Relaxed structures from a DFT study of an O vacancy near the interface of SiO2 on Si3N4

They can include metastable forms and reference structures, such as a clean host or a free molecule. Learned potentials proposed many of the starting structures, and made any amorphous part.

A periodic cell (H22N162O149Si194, charge +1, net moment 1 μB), relaxed in HSE06:
527
Lattice="11.3 11.3 0 -11.3 11.3 0 0.0291 0.0511 25.4063" pbc="T T T"
Si 1.041 7.958 -0.002
O 6.297 10.145 0.126
O -5.137 10.188 0.079
Si 6.868 8.63 0.246
Si -4.456 8.689 0.222
O 10.56 10.59 0.223
O -0.29 3 0.277
O -2.29 5.912 0.343
Si -8.143 9.67 0.281
Si 3.227 9.738 0.313
O -0.763 10.607 0.319
N 1.809 6.505 0.388
N -0.598 7.887 0.435
O -2.28 17.206 0.359
N 1.798 17.765 0.35
N -0.593 19.166 0.427
Si -1.732 2.269 0.466
Si -1.658 13.557 0.681
O 5.02 5.938 0.822
N -7.118 8.387 0.786
N 4.199 8.376 0.824
O 5.009 17.259 0.809
N 1.685 9.282 0.889
O -0.211 14.248 0.939
N 1.65 20.546 0.878
Si -9.146 12.548 0.981
N 3.801 11.158 1.088
N -7.771 11.263 1.076
Si 1.161 13.325 1.058
Si -5.112 16.147 1.106
Si 6.13 16.111 1.081
Si -5.851 11.012 1.225
N -2.96 3.134 1.255
Si 5.535 10.921 1.283
N -2.984 14.407 1.295
Si 3.496 15.123 1.332
Si 3.581 3.877 1.361
Si -1.29 6.62 1.4
Si -1.291 17.92 1.42
N 6.34 12.329 1.62
N -5.071 12.403 1.581
N 9.381 12.256 1.712
O -8.417 13.754 1.733
O 2.566 13.841 1.674
N 5.112 14.814 1.723
N -4.678 8.02 1.817
N 6.642 7.975 1.836
Si 10.72 11.188 1.757
N -2.049 12.161 1.802
N -6.124 14.888 1.794
Si -0.67 11.138 1.883
N -0.098 5.497 1.99
Si 1.522 6.139 1.99
Si 7.855 12.922 2.044
N -0.093 16.812 2.014
Si 1.529 17.423 1.972
N 0.851 0.894 2.052
Si -3.521 12.911 2.053
N 0.68 12.194 2.217
N 2.7 4.937 2.33
Si -6.277 8.423 2.34
N 2.727 16.262 2.333
N -4.172 5.307 2.409
Si 5.047 8.429 2.381
N -4.124 16.608 2.445
Si 1.317 9.207 2.583
Si 1.287 20.483 2.582
N -6.178 10.104 2.658
Si 5.574 13.453 2.712
Si -3.23 3.919 2.772
N 5.226 10.069 2.8
Si -5.753 13.5 2.762
Si -3.23 15.2 2.813
N -0.301 21.144 2.787
Si -3.9 6.949 2.936
N -2.147 7.124 2.882
N -0.308 9.782 2.854
Si 3.778 11.033 2.884
N -2.126 18.441 2.906
H -1.051 20.478 2.931
H -1.017 9.065 2.951
Si -7.551 11.034 3.002
Si -3.879 18.252 2.968
N 1.476 7.55 3.09
N 1.474 18.844 3.082
N -4.185 13.829 3.417
N 7.136 13.86 3.38
Si -0.306 4.619 3.454
H 3.599 6.95 3.487
N -8.912 10.157 3.531
N 2.403 10.193 3.511
Si -0.306 15.922 3.472
H 3.559 18.329 3.495
N 4.345 12.58 3.624
Si 0.774 1.691 3.706
N 0.893 3.417 3.696
N -1.791 3.852 3.733
N -6.894 7.545 3.681
N 4.417 7.499 3.692
N -6.929 12.549 3.688
N 0.891 14.729 3.743
Si 0.722 12.997 3.83
N -1.791 15.148 3.757
Si 2.395 15.543 3.849
Si 2.385 4.236 3.851
H -1.474 1.913 4.047
H -1.55 13.204 4.119
N -0.773 1.235 4.319
N -0.825 12.582 4.442
Si -1.642 6.722 4.519
Si -1.632 18.027 4.538
N -0.136 5.996 4.632
N -4.477 7.399 4.557
N 6.834 7.394 4.584
N 2.415 5.663 4.727
Si 1.347 6.92 4.735
N 2.431 16.977 4.721
N -0.13 17.299 4.653
Si 1.347 18.216 4.737
N -9.31 12.432 4.836
N 1.984 12.446 4.888
N 3.439 3.526 4.992
N 3.444 14.832 4.992
N -2.868 5.564 5.085
Si -9.409 10.718 5.113
Si 1.906 10.723 5.099
Si -7.768 13.169 5.134
Si 3.548 13.167 5.096
N -2.852 16.866 5.11
Si -6.055 7.222 5.153
Si 5.251 7.213 5.162
H 7.447 13.748 5.184
H -3.864 13.755 5.214
Si -2.27 4.033 5.449
Si -2.264 15.334 5.473
N 0.337 10.42 5.668
Si 10.306 11.624 5.717
N 0.327 21.706 5.653
N -2.034 7.785 5.826
Si -1.009 11.612 5.778
N -2.025 19.087 5.842
Si -3.514 6.859 5.901
N 8.083 14.006 5.946
Si -3.505 18.159 5.923
Si 3.316 4.996 5.962
N 4.878 5.665 6.014
N -3.229 14.021 5.972
Si 3.317 16.296 5.956
N 4.875 16.979 6.003
N 1.865 7.693 6.216
N -8.22 10.149 6.235
N 3.075 10.141 6.241
N 8.938 10.701 6.244
N 1.867 19.002 6.212
N -2.375 10.686 6.27
H -0.475 5.038 6.377
H -5.747 10.684 6.419
H 5.555 10.667 6.42
H -0.463 16.329 6.396
N -6.231 8.287 6.545
N 5.066 8.275 6.555
N -1.142 4.33 6.656
N -7.13 12.839 6.7
N 4.187 12.833 6.675
N -1.131 15.621 6.673
Si -7.938 8.526 6.802
Si 3.36 8.524 6.803
Si -2 9.087 6.885
Si -2.004 20.402 6.875
Si -7.017 11.136 6.981
Si 4.285 11.131 6.969
N -0.552 0.882 7.255
N -0.564 12.151 7.316
N 2.293 5.17 7.371
N -4.293 6.561 7.374
Si 0.36 10.64 7.377
N 2.289 16.471 7.363
Si -5.499 16.576 7.433
Si 5.801 16.576 7.416
N -4.291 17.862 7.393
Si 0.337 21.953 7.363
Si 7.474 13.792 7.537
Si -3.826 13.79 7.562
N 6.07 14.848 7.627
Si 1.839 6.792 7.749
N -3.6 9.162 7.727
N 7.694 9.179 7.708
Si -3.313 10.897 7.75
Si 7.987 10.913 7.722
N -5.232 14.845 7.655
Si 1.839 18.093 7.743
Si -4.964 8.137 7.846
Si 6.332 8.144 7.847
N -0.537 9.282 7.94
N -4.503 12.17 7.918
N 6.797 12.178 7.9
N -0.548 20.598 7.938
N -9.678 11.511 8.125
N 1.635 11.509 8.139
Si 4.685 13.848 8.078
Si -6.617 13.856 8.105
Si -1.047 3.807 8.243
N 0.588 3.171 8.259
N 3.174 7.691 8.329
N 0.592 14.457 8.27
Si -1.042 15.094 8.258
N 3.178 18.991 8.323
Si 0.528 1.507 8.388
Si 0.536 12.793 8.414
N -2.37 2.721 8.496
N -2.366 14.012 8.514
Si 1.961 4.069 8.634
Si 1.965 15.364 8.624
N -7.089 10.844 8.699
N 4.218 10.846 8.694
N 4.913 5.545 8.848
N 4.916 16.844 8.833
N 0.588 6.951 8.938
N -8.032 14.392 8.889
N 3.275 14.389 8.872
N 0.585 18.256 8.927
N -2.419 11.159 9.19
N 8.879 11.175 9.166
Si -5.636 11.668 9.239
Si 5.669 11.671 9.227
Si 0.241 8.605 9.297
Si 0.233 19.909 9.288
Si 4.309 7.016 9.444
Si -8.719 10.972 9.422
Si 2.595 10.97 9.431
Si 4.313 18.313 9.437
N -5.668 8.143 9.455
N 5.628 8.148 9.458
N -1.078 4.865 9.589
Si -1.888 12.755 9.59
Si 9.404 12.769 9.577
N -1.071 16.16 9.595
H -6.015 16.286 9.606
H 5.282 16.277 9.588
N -6.209 13.155 9.713
N 5.102 13.161 9.696
N 1.683 20.85 9.849
N -0.213 1.269 9.948
N 1.693 9.548 9.86
N -0.208 12.566 9.972
H -1.921 4.831 10.142
N 1.711 4.836 10.163
Si 0.249 5.745 10.205
H -1.912 16.129 10.151
N 1.72 16.141 10.15
Si 0.256 17.046 10.197
N -4.829 10.644 10.292
N 6.474 10.647 10.286
Si -7.742 13.592 10.42
Si 3.569 13.595 10.407
Si -3.245 11.174 10.682
Si 8.059 11.177 10.664
N -8.901 12.291 10.654
N 2.413 12.294 10.661
Si -5.419 9.132 10.841
Si 5.878 9.137 10.841
N -0.393 8.681 10.888
N -0.398 19.976 10.881
N 3.872 6.485 11.034
H -2.499 7.043 11.038
N -2.858 12.87 10.982
N 8.443 12.875 10.971
N 3.878 17.786 11.024
H -2.496 18.326 11.028
Si 2.936 16.319 11.342
Si 0.645 0.854 11.356
Si 2.929 5.017 11.353
Si 0.653 12.157 11.374
Si 1.178 9.208 11.46
Si 1.173 20.506 11.451
N -7.646 14.764 11.718
N 3.669 14.772 11.703
N -0.131 6.256 11.839
Si -1.328 7.541 11.77
N -0.123 17.553 11.831
Si -1.327 18.829 11.761
O -4.239 8.741 11.92
O 7.066 8.74 11.908
N -6.817 9.161 11.901
N 4.485 9.155 11.911
N -2.591 10.754 12.237
N 8.713 10.756 12.219
Si -7.527 7.63 12.308
Si 3.769 7.626 12.32
N -10.351 10.671 12.259
N 0.956 10.674 12.268
N 2.042 8.011 12.395
N 2.046 19.312 12.382
Si -2.218 12.466 12.496
Si 9.085 12.468 12.483
N -0.506 1.591 12.582
N -0.514 12.887 12.599
O 2.233 5.415 12.778
O 2.242 16.718 12.769
Si 1.155 6.615 12.933
O 5.599 16.025 12.941
Si 1.162 17.916 12.924
Si -3.853 9.928 13.01
Si 7.453 9.928 12.992
N 6.096 11.044 13.026
N -5.202 11.052 13.028
O -5.723 16.02 12.955
N -1.699 8.166 13.321
Si -6.677 10.231 13.3
Si 4.623 10.221 13.314
Si -6.795 14.813 13.27
Si 4.521 14.822 13.254
N -1.704 19.441 13.316
H -1.121 8.973 13.533
O -8.023 11.114 13.485
O 3.273 11.097 13.517
H -1.126 20.244 13.538
O -5.905 13.522 13.594
O 5.4 13.523 13.579
N -6.64 7.045 13.744
O -3.265 12.937 13.67
O 8.034 12.938 13.652
N 4.641 7.04 13.765
Si -9.58 10.741 13.775
Si 1.709 10.738 13.793
Si -5.29 5.952 13.914
O -3.845 6.744 13.892
Si 6.508 12.434 13.942
Si -5.316 17.241 13.935
O -3.87 18.026 13.9
Si -4.793 12.436 13.954
Si 0.114 1.868 14.132
Si 0.112 13.175 14.141
O 1.167 14.387 14.211
O 1.138 3.101 14.257
O 0.833 6.882 14.51
Si -2.892 7.933 14.527
O 0.843 18.189 14.5
Si -2.906 19.214 14.514
O 3.572 3.701 14.627
N 7.576 9.428 14.64
O -10.329 11.879 14.6
O 0.941 11.867 14.614
O 3.589 15.012 14.612
N -3.738 9.432 14.664
O 1.5 9.422 14.674
O 1.53 20.727 14.665
N -6.457 9.539 14.883
N 4.86 9.526 14.897
O -1.078 2.063 15.179
Si -6.779 7.911 15.234
O -1.052 13.432 15.211
O -5.103 5.156 15.323
Si 4.51 7.904 15.259
O -5.143 16.439 15.345
Si 2.234 14.583 15.428
Si 1.541 19.323 15.445
Si 2.224 3.285 15.46
Si 1.519 8.021 15.458
O -4.91 11.823 15.467
O 6.4 11.821 15.455
Si -5.037 10.189 15.639
Si 6.294 10.182 15.618
O 3.036 7.636 15.837
O 3.055 18.921 15.821
O -2.18 7.74 15.961
O -2.218 19.017 15.958
O -5.661 7.398 16.32
O -8.895 13.183 16.311
O 2.397 13.171 16.263
O 5.597 7.361 16.363
O 1.539 4.375 16.498
O 1.535 15.673 16.458
Si -4.967 5.967 16.71
Si -5.012 17.225 16.747
Si -1.077 1.949 16.782
Si -1.064 13.271 16.812
O -0.824 17.058 16.829
O -0.776 5.806 16.897
O 0.809 8.238 16.883
O 0.829 19.539 16.869
O 6.162 9.958 17.229
O 8.737 12.816 17.166
O -2.567 12.877 17.18
Si -2.035 18.046 17.231
O 0.074 0.948 17.288
O -3.477 6.094 17.338
Si -2.003 6.788 17.253
O -5.237 9.982 17.25
O 0.069 12.228 17.279
O -3.511 17.36 17.349
Si 0.206 4.639 17.425
Si -9.622 12.195 17.425
Si 1.677 12.179 17.387
Si 0.213 15.956 17.398
O -0.75 3.355 17.461
O -9.335 10.573 17.515
O 1.966 10.558 17.508
O -0.685 14.637 17.545
O 5.47 16.428 17.746
O -5.858 16.366 17.79
Si 1.213 9.232 18.11
Si 1.21 20.542 18.097
O 4.674 14.093 18.378
Si 7.96 13.071 18.545
Si -5.513 10.773 18.647
Si 5.825 10.757 18.603
Si -3.356 13.08 18.563
O -6.697 14.085 18.65
O 7.269 14.535 18.583
O -1.663 18.774 18.644
O -1.665 7.519 18.674
O -0.206 9.689 18.749
O 4.375 11.458 18.744
O -4.486 11.983 18.697
O 6.826 11.985 18.721
O 2.256 12.858 18.742
O -4.074 14.528 18.651
Si 5.8 15.205 18.73
O -0.226 20.966 18.722
O -9.094 12.844 18.816
Si -5.539 15.194 18.843
O -6.955 11.461 18.907
O 0.592 16.401 18.891
O 0.581 4.965 18.951
Si 3.824 12.935 19.127
O 2.065 8.349 19.206
O 2.087 19.691 19.194
Si -7.565 12.905 19.336
Si -1.343 20.107 19.522
Si -1.329 8.848 19.555
O -2.275 12.783 19.718
O 9.032 12.784 19.712
O 8.542 9.537 19.769
O -2.736 9.597 19.783
O -5.266 9.82 19.942
O 6.012 9.809 19.91
O 5.748 15.92 20.174
O 3.847 17.866 20.21
O 3.768 6.49 20.282
O -5.572 15.927 20.272
Si 2.45 7.425 20.503
Si 0.742 16.263 20.488
Si 2.508 18.76 20.467
Si 0.696 4.91 20.554
O 3.926 13.398 20.671
O 1.842 15.102 20.718
Si 7.341 9.802 20.837
O 1.768 3.754 20.89
O 1.246 6.399 20.945
Si -3.931 9.847 20.857
O -7.587 13.269 20.924
O 1.326 17.727 20.925
O -0.708 19.998 21.026
O -0.708 8.745 21.064
Si 4.844 16.905 21.076
Si 4.775 5.563 21.174
Si 8.942 12.238 21.227
O -0.694 4.482 21.329
Si -2.343 12.287 21.251
O -0.64 15.84 21.28
O -3.649 11.325 21.512
O 7.641 11.28 21.482
Si 3.137 14.534 21.5
O 10.214 11.313 21.586
O -1.074 11.362 21.621
O 2.828 8.424 21.733
O 2.877 19.747 21.718
Si 3 3.18 21.77
O -5.508 6.525 21.988
O -4.027 8.71 22.009
O 7.226 8.673 21.992
O 8.948 13.635 22.05
O -2.339 13.706 22.037
O 3.994 15.837 21.954
O 3.944 4.485 22.075
O 5.723 6.508 22.054
Si -0.475 9.957 22.143
Si -0.493 21.208 22.104
O 1.101 10.261 22.386
Si -1.256 14.851 22.449
O 1.082 21.533 22.351
Si -1.293 3.481 22.479
O 2.663 13.757 22.81
Si -4.484 7.403 22.862
Si 6.781 7.384 22.884
Si 2.159 20.491 22.94
Si 2.167 9.198 22.975
O -0.016 13.985 22.997
O -0.04 2.636 23.099
O -3.208 6.491 23.279
O -3.221 17.786 23.274
O -1.192 9.463 23.503
O -1.197 20.695 23.462
O -2.027 4.288 23.686
Si 1.408 14.231 23.674
O -1.965 15.636 23.682
O 1.255 8.148 23.814
O 1.463 15.908 23.764
O 1.276 19.432 23.795
O 1.347 4.533 24.04
O 3.648 6.518 24.05
O 3.679 17.846 24.011
O 3.211 9.815 24.067
O -8.13 9.857 24.056
Si 0.783 3.021 24.419
Si -2.982 5.362 24.429
N -5.182 7.811 24.385
N 6.108 7.779 24.409
Si -2.956 16.671 24.429
H 9.179 13.043 24.595
Si 2.551 16.792 24.587
Si 2.535 5.475 24.672
H -1.763 13.137 24.713
O -9.498 13.1 24.885
O 1.507 13.184 24.907
O -4.399 4.786 25.011
O -4.361 16.08 25.032
Si -6.58 7.163 25.116
Si -1.345 9.301 25.094
Si -1.343 20.559 25.057
O 3.427 4.234 25.218
Si 4.698 7.165 25.151
O 3.387 15.546 25.193
O 8.442 8.917 25.373
O -2.89 9.031 25.39
Si 1.05 19.258 25.376
